Relaxed structures: Fm-3m SrO(100) on Cmcm Sr3Sn2O7(100)

5 cells of SrO(100) on 2 of Sr3Sn2O7(100), with [031] along [01-1]; the film is strained by +0.6% and −0.8% in the plane and +0.3% along its normal. The learned potential PET-MAD placed the film on the substrate, for up to three pairs of terminations. DFT then relaxed up to 6 Å on each side of the interface, with the rest of the substrate held and the rest of the film rigid, and the same atoms of each slab alone.

The interface (91 O, 16 Sn and 59 Sr atoms), relaxed in r2SCAN+rVV10:
166
Lattice="5.7091 5.7909 0 -5.7091 5.7909 0 0 0 50.4" pbc="T T F"
O 1.438 1.78 7.067
O -1.439 4.007 7.067
O 1.438 7.571 7.067
O -1.439 9.798 7.067
Sr -1.438 1.554 7.288
Sr 1.43 4.234 7.289
Sr -1.438 7.345 7.288
Sr 1.43 10.025 7.289
O -2.864 5.782 8.825
O -0.008 5.796 8.812
O 2.845 5.782 8.825
O 5.701 5.796 8.812
Sn -1.427 4.35 9.067
Sn 4.282 4.35 9.067
Sn -4.283 7.228 9.066
Sn 1.426 7.228 9.066
O 0.005 2.9 9.376
O -2.849 8.678 9.384
O 0.005 8.69 9.376
O 2.86 8.678 9.384
Sr -1.428 1.466 11.096
Sr 1.431 4.325 11.095
O -1.427 4.738 11.085
O 4.282 4.738 11.085
O -4.288 6.843 11.086
O 1.421 6.843 11.086
Sr -1.428 7.257 11.096
Sr 1.431 10.116 11.095
O -2.854 2.896 12.806
O 0 2.896 12.806
O 2.854 2.895 12.806
O 0 8.686 12.806
Sn -1.427 4.349 13.102
Sn 4.282 4.349 13.102
Sn -4.282 7.233 13.102
Sn 1.427 7.233 13.102
O 0 0 13.344
O -2.854 5.791 13.344
O 0 5.791 13.344
O 2.854 5.791 13.344
Sr -1.427 1.51 14.917
Sr 1.427 4.281 14.917
Sr -1.427 7.301 14.917
Sr 1.427 10.072 14.917
O 1.427 1.758 15.128
O -1.427 4.033 15.128
O 1.427 7.549 15.128
O -1.427 9.824 15.128
O -4.282 4.654 17.3
O 1.427 4.654 17.3
O -1.427 6.928 17.3
O 4.282 6.928 17.3
Sr -1.427 4.405 17.512
Sr 4.282 4.405 17.512
Sr -4.282 7.177 17.512
Sr 1.427 7.177 17.512
O -2.854 2.896 19.084
O 0 2.896 19.084
O 2.854 2.895 19.084
O 0 8.686 19.084
Sn -1.427 1.453 19.327
Sn 1.427 4.338 19.327
Sn -1.427 7.244 19.327
Sn 1.427 10.128 19.327
O 0 0 19.622
O -2.854 5.791 19.622
O 0 5.791 19.622
O 2.854 5.791 19.622
Sr 1.44 1.481 21.31
Sr -1.396 4.299 21.335
O -1.537 7.683 21.33
O 1.421 9.721 21.341
Sr -1.32 10.195 21.344
O -1.43 1.76 21.369
O 1.284 4.005 21.354
Sr 1.539 7.195 21.358
O -5.457 5.958 23.043
O 3.026 5.528 23.089
O -2.666 5.613 23.125
O 0.097 6.05 23.129
Sn -1.519 7.323 23.308
Sn 1.317 4.386 23.365
Sn 4.283 7.161 23.447
Sn 1.461 10.087 23.35
O 2.585 8.333 23.5
O 2.514 2.707 23.592
O -0.299 3.113 23.627
O -0.27 8.962 23.603
Sr -1.297 4.692 25.23
Sr -4.33 6.864 25.2
Sr 1.056 7.566 25.241
Sr 3.745 4.228 25.251
O -3.968 4.42 25.389
O 1.295 4.835 25.38
O 4.563 6.601 25.395
O -1.534 7.168 25.367
Sr -1.792 7.455 27.84
O 0.515 8.376 27.834
Sr 0.375 2.949 27.942
Sr -3.178 3.983 27.878
O 2.948 4.019 27.904
O -0.841 5.071 27.879
Sr 5.001 5.469 27.88
O -4.188 6.52 27.855
Sr 1.63 6.157 27.977
O 3.777 7.589 28.146
O 0.442 2.906 30.428
O 5.023 5.211 30.418
O 1.551 6.28 30.45
Sr 0.412 8.639 30.415
Sr 2.768 4.002 30.454
O -3.068 4.059 30.466
Sr -0.763 5.178 30.457
Sr -4.136 6.373 30.453
O -1.844 7.487 30.477
Sr 3.821 7.535 30.514
Sr 0.422 2.87 33.032
Sr -3.004 4.029 33.032
O 2.705 4.029 33.032
O -0.72 5.187 33.032
Sr 4.989 5.187 33.032
O -4.146 6.345 33.032
Sr 1.563 6.345 33.032
Sr -1.862 7.503 33.032
O 3.847 7.503 33.032
O 0.422 8.661 33.032
O 0.422 2.87 35.614
O -3.004 4.029 35.614
Sr 2.705 4.029 35.614
Sr -0.72 5.187 35.614
O 4.989 5.187 35.614
Sr -4.146 6.345 35.614
O 1.563 6.345 35.614
O -1.862 7.503 35.614
Sr 3.847 7.503 35.614
Sr 0.422 8.661 35.614
Sr 0.422 2.87 38.196
Sr -3.004 4.029 38.196
O 2.705 4.029 38.196
O -0.72 5.187 38.196
Sr 4.989 5.187 38.196
O -4.146 6.345 38.196
Sr 1.563 6.345 38.196
Sr -1.862 7.503 38.196
O 3.847 7.503 38.196
O 0.422 8.661 38.196
O 0.421 2.871 40.776
O -3.004 4.029 40.776
Sr 2.705 4.031 40.778
Sr -0.72 5.189 40.778
O 4.988 5.187 40.776
Sr -4.145 6.347 40.778
O 1.563 6.345 40.776
O -1.863 7.503 40.776
Sr 3.847 7.505 40.778
Sr 0.422 8.664 40.778
Sr 0.421 2.871 43.331
Sr -3.004 4.029 43.331
O 2.706 4.023 43.259
O -0.719 5.181 43.259
Sr 4.988 5.188 43.331
O -4.144 6.34 43.259
Sr 1.563 6.346 43.331
Sr -1.862 7.504 43.331
O 3.848 7.498 43.259
O 0.423 8.656 43.259

The strained slab of Fm-3m SrO(100) alone (35 O and 35 Sr atoms), relaxed in r2SCAN+rVV10:
70
Lattice="5.7091 5.7909 0 -5.7091 5.7909 0 0 0 28.8" pbc="T T F"
Sr 0.422 2.874 6.701
Sr -3.004 4.033 6.701
Sr 4.989 5.191 6.701
Sr 1.563 6.349 6.701
Sr -1.862 7.507 6.701
O 2.706 4.03 6.759
O -0.719 5.189 6.759
O -4.145 6.347 6.759
O 3.848 7.505 6.759
O 0.422 8.663 6.759
O 0.422 2.874 9.221
O -3.004 4.032 9.221
Sr 2.705 4.033 9.247
Sr -0.72 5.191 9.247
O 4.989 5.191 9.221
Sr -4.146 6.349 9.247
O 1.564 6.349 9.221
O -1.862 7.507 9.221
Sr 3.847 7.507 9.247
Sr 0.422 8.665 9.247
Sr 0.422 2.874 11.818
Sr -3.003 4.033 11.818
O 2.706 4.033 11.818
O -0.72 5.191 11.818
Sr 4.989 5.191 11.818
O -4.145 6.349 11.818
Sr 1.564 6.349 11.818
Sr -1.861 7.507 11.818
O 3.848 7.507 11.818
O 0.422 8.665 11.818
O 0.422 2.874 14.4
O -3.003 4.033 14.4
Sr 2.706 4.033 14.4
Sr -0.72 5.191 14.4
O 4.989 5.191 14.4
Sr -4.145 6.349 14.4
O 1.564 6.349 14.4
O -1.861 7.507 14.4
Sr 3.848 7.507 14.4
Sr 0.422 8.665 14.4
Sr 0.422 2.874 16.982
Sr -3.003 4.033 16.982
O 2.706 4.033 16.982
O -0.72 5.191 16.982
Sr 4.989 5.191 16.982
O -4.145 6.349 16.982
Sr 1.564 6.349 16.982
Sr -1.861 7.507 16.982
O 3.848 7.507 16.982
O 0.422 8.665 16.982
O 0.421 2.875 19.562
O -3.004 4.033 19.562
Sr 2.706 4.035 19.564
Sr -0.719 5.193 19.564
O 4.989 5.191 19.562
O 1.563 6.349 19.562
Sr -4.145 6.352 19.564
O -1.862 7.508 19.562
Sr 3.848 7.51 19.564
Sr 0.422 8.668 19.564
O 2.707 4.027 22.045
O -0.719 5.186 22.045
O -4.144 6.344 22.045
O 3.849 7.502 22.045
O 0.423 8.66 22.045
Sr 0.421 2.875 22.117
Sr -3.004 4.034 22.117
Sr 4.989 5.192 22.117
Sr 1.563 6.35 22.117
Sr -1.862 7.508 22.117
